Relaxed structures: P63/mmc Ti(10-10) on P-4m2 HgCdTe2(001) [zincblende (100)]

6 cells of Ti(10-10) on 4 of HgCdTe2(001), with [0001] along [010]; the film is strained by +4.9% and −0.6% in the plane and −2.1% along its normal. The learned potential PET-MAD placed the film on the substrate, for up to three pairs of terminations. DFT then relaxed up to 6 Å on each side of the interface, with the rest of the substrate held and the rest of the film rigid, and the same atoms of each slab alone.

The interface (Cd16Hg16Te32Ti60), relaxed in r2SCAN+rVV10:
124
Lattice="0 9.2178 0 -9.2178 0 0 0 0 50.4" pbc="T T F"
Hg 0.001 0.001 7.537
Hg -4.608 4.61 7.537
Te -4.607 1.976 7.644
Te -9.216 6.585 7.644
Te -0.002 2.632 7.655
Te -4.611 7.241 7.655
Cd -6.909 2.296 9.346
Cd -2.306 2.296 9.348
Cd -6.915 6.905 9.348
Cd -2.3 6.905 9.346
Te -6.902 4.601 10.98
Te -2.317 4.601 10.979
Te -6.925 9.21 10.979
Te -2.294 9.21 10.98
Hg -4.609 0 12.627
Hg 0 0 12.627
Hg -4.609 4.609 12.627
Hg 0 4.609 12.627
Te -4.609 2.304 14.273
Te 0 2.304 14.273
Te -4.609 6.913 14.273
Te 0 6.913 14.273
Cd -6.913 2.304 15.905
Cd -2.304 2.304 15.905
Cd -6.913 6.913 15.905
Cd -2.304 6.913 15.905
Te -6.913 0 17.537
Te -2.304 0 17.537
Te -6.913 4.609 17.537
Te -2.304 4.609 17.537
Hg -4.609 0 19.182
Hg 0 0 19.182
Hg -4.609 4.609 19.182
Hg 0 4.609 19.182
Te -4.609 2.304 20.828
Te 0 2.304 20.828
Te -4.609 6.913 20.828
Te 0 6.913 20.828
Cd -6.913 2.304 22.46
Cd -2.304 2.304 22.46
Cd -6.913 6.913 22.46
Cd -2.304 6.913 22.46
Te -6.913 0 24.092
Te -2.304 0 24.092
Te -6.913 4.609 24.092
Te -2.304 4.609 24.092
Hg -4.609 0 25.738
Hg 0 0 25.738
Hg -4.609 4.609 25.738
Hg 0 4.609 25.738
Te -9.146 2.298 27.382
Te -4.674 2.299 27.371
Te -9.144 6.92 27.382
Te -4.676 6.919 27.37
Cd -2.303 2.079 28.948
Cd -2.304 7.141 28.943
Cd -6.906 2.352 29.199
Cd -6.906 6.861 29.202
Te -3.984 4.611 30.625
Te -0.678 4.609 30.66
Hg -2.332 -0.001 30.754
Hg -6.957 4.605 30.85
Te -8.592 9.213 31.034
Te -5.278 9.214 30.988
Ti -2.352 2.571 32.03
Ti -2.346 6.644 32.023
Ti -8.398 2.594 32.446
Ti -5.477 2.563 32.352
Ti -8.396 6.618 32.448
Ti -5.481 6.649 32.35
Ti -3.745 0 33.319
Ti -0.929 0 33.297
Ti -6.924 9.216 33.266
Ti -3.749 4.612 33.399
Ti -0.992 4.607 33.418
Ti -6.859 4.606 33.634
Ti -3.812 2.308 34.8
Ti -0.875 2.292 34.838
Ti -3.812 6.912 34.808
Ti -0.878 6.926 34.837
Ti -6.902 2.259 34.933
Ti -6.9 6.956 34.933
Ti -8.505 -0.001 35.675
Ti -5.331 0 35.684
Ti -8.525 4.611 35.681
Ti -2.36 0.002 35.765
Ti -5.366 4.608 35.787
Ti -2.326 4.609 35.825
Ti -8.461 2.304 37.465
Ti -5.389 2.304 37.465
Ti -2.316 2.304 37.465
Ti -8.461 6.913 37.465
Ti -5.389 6.913 37.465
Ti -2.316 6.913 37.465
Ti -6.923 -0.001 38.203
Ti -3.851 -0.001 38.203
Ti -0.778 -0.001 38.203
Ti -6.923 4.608 38.203
Ti -3.851 4.608 38.203
Ti -0.778 4.608 38.203
Ti -6.939 2.308 39.952
Ti -3.866 2.308 39.952
Ti -0.793 2.308 39.952
Ti -6.939 6.917 39.952
Ti -3.866 6.917 39.952
Ti -0.793 6.917 39.952
Ti -8.47 0.004 40.651
Ti -5.397 0.004 40.651
Ti -2.325 0.004 40.651
Ti -8.47 4.613 40.651
Ti -5.397 4.613 40.651
Ti -2.325 4.613 40.651
Ti -8.482 2.304 42.292
Ti -5.409 2.304 42.292
Ti -2.337 2.304 42.292
Ti -8.482 6.913 42.292
Ti -5.409 6.913 42.292
Ti -2.337 6.913 42.292
Ti -6.945 0.002 42.998
Ti -3.872 0.002 42.998
Ti -0.799 0.002 42.998
Ti -6.945 4.611 42.998
Ti -3.872 4.611 42.998
Ti -0.799 4.611 42.998

The strained slab of P63/mmc Ti(10-10) alone (Ti60), relaxed in r2SCAN+rVV10:
60
Lattice="0 9.2178 0 -9.2178 0 0 0 0 24" pbc="T T F"
Ti -8.504 2.311 6.758
Ti -5.431 2.311 6.757
Ti -2.359 2.31 6.757
Ti -8.503 6.919 6.757
Ti -5.433 6.919 6.757
Ti -2.358 6.92 6.758
Ti -6.966 0.007 7.473
Ti -3.894 0.007 7.473
Ti -0.82 0.007 7.473
Ti -6.966 4.616 7.473
Ti -3.893 4.616 7.473
Ti -0.821 4.616 7.473
Ti -6.971 2.313 9.171
Ti -3.898 2.312 9.171
Ti -0.825 2.312 9.171
Ti -6.971 6.921 9.171
Ti -3.899 6.922 9.17
Ti -0.825 6.921 9.17
Ti -8.504 0.009 9.856
Ti -5.432 0.009 9.856
Ti -2.359 0.009 9.856
Ti -8.505 4.617 9.856
Ti -5.431 4.617 9.856
Ti -2.359 4.618 9.855
Ti -8.508 2.311 11.628
Ti -5.435 2.311 11.628
Ti -2.362 2.311 11.628
Ti -8.508 6.92 11.628
Ti -5.435 6.92 11.628
Ti -2.362 6.92 11.628
Ti -6.97 0.006 12.367
Ti -3.897 0.006 12.367
Ti -0.824 0.006 12.367
Ti -6.97 4.615 12.367
Ti -3.897 4.615 12.367
Ti -0.824 4.615 12.367
Ti -6.985 2.314 14.116
Ti -3.912 2.314 14.116
Ti -0.84 2.314 14.116
Ti -6.985 6.923 14.116
Ti -3.912 6.923 14.116
Ti -0.84 6.923 14.116
Ti -8.516 0.011 14.814
Ti -5.444 0.011 14.814
Ti -2.371 0.011 14.814
Ti -8.516 4.62 14.814
Ti -5.444 4.62 14.814
Ti -2.371 4.62 14.814
Ti -8.528 2.311 16.456
Ti -5.456 2.311 16.456
Ti -2.383 2.311 16.456
Ti -8.528 6.92 16.456
Ti -5.456 6.92 16.456
Ti -2.383 6.92 16.456
Ti -6.991 0.009 17.162
Ti -3.918 0.009 17.162
Ti -0.846 0.009 17.162
Ti -6.991 4.617 17.162
Ti -3.918 4.617 17.162
Ti -0.846 4.617 17.162
